Relaxed crystal structures

ErCo4B4 (P42/nmc), relaxed in PBE:
{"group": "P4_2/nmc", "origin": 1, "cell": {"a": 4.991, "c": 6.949}, "sites": [["Er", "2b", 0, 0, 0.5], ["Co", "8g", 0, 0.2465, 0.1366], ["B", "8g", 0, 0.3245, 0.8407]]}

ErB2C2 (P4/mbm), relaxed in PBE:
{"group": "P4/mbm", "cell": {"a": 5.336, "c": 3.508}, "sites": [["Er", "2a", 0, 0, 0], ["B", "4h", 0.3635, 0.8635, 0.5], ["C", "4h", 0.1621, 0.6621, 0.5]]}

ErCrB4 (Cmmm), relaxed in PBE:
{"group": "Cmmm", "cell": {"a": 7.244, "b": 9.321, "c": 3.416}, "sites": [["Er", "4i", 0, 0.3019, 0], ["Cr", "4g", 0.1633, 0, 0], ["B", "4h", 0.3726, 0, 0.5], ["B", "8q", 0.2239, 0.1565, 0.5], ["B", "4j", 0, 0.0916, 0.5]]}

ErMoB4 (Cmmm), relaxed in PBE:
{"group": "Cmmm", "cell": {"a": 7.379, "b": 9.45, "c": 3.6}, "sites": [["Er", "4i", 0, 0.3002, 0], ["Mo", "4g", 0.1686, 0, 0], ["B", "4h", 0.3765, 0, 0.5], ["B", "8q", 0.2254, 0.1584, 0.5], ["B", "4j", 0, 0.0926, 0.5]]}

ErCr2B6 (Immm), relaxed in PBE:
{"group": "Immm", "cell": {"a": 6.462, "b": 8.27, "c": 3.061}, "sites": [["Er", "2a", 0, 0, 0], ["Cr", "4h", 0, 0.3458, 0.5], ["B", "4f", 0.1429, 0.5, 0], ["B", "8n", 0.2389, 0.3041, 0]]}

ErHf2B6 (P6/mmm), relaxed in PBE:
{"group": "P6/mmm", "cell": {"a": 3.177, "c": 10.797}, "sites": [["Er", "1a", 0, 0, 0], ["Hf", "2e", 0, 0, 0.3398], ["B", "4h", "1/3", "2/3", 0.1794], ["B", "2d", "1/3", "2/3", 0.5]]}

ErTi2B6 (P6/mmm), relaxed in PBE:
{"group": "P6/mmm", "cell": {"a": 3.093, "c": 10.327}, "sites": [["Er", "1a", 0, 0, 0], ["Ti", "2e", 0, 0, 0.3455], ["B", "4h", "1/3", "2/3", 0.1911], ["B", "2d", "1/3", "2/3", 0.5]]}

ErTa2B6 (P6/mmm), relaxed in PBE:
{"group": "P6/mmm", "cell": {"a": 3.133, "c": 10.454}, "sites": [["Er", "1a", 0, 0, 0], ["Ta", "2e", 0, 0, 0.3456], ["B", "4h", "1/3", "2/3", 0.1845], ["B", "2d", "1/3", "2/3", 0.5]]}

ErV2B6 (P6/mmm), relaxed in PBE:
{"group": "P6/mmm", "cell": {"a": 3.058, "c": 9.94}, "sites": [["Er", "1a", 0, 0, 0], ["V", "2e", 0, 0, 0.3513], ["B", "4h", "1/3", "2/3", 0.1975], ["B", "2d", "1/3", "2/3", 0.5]]}
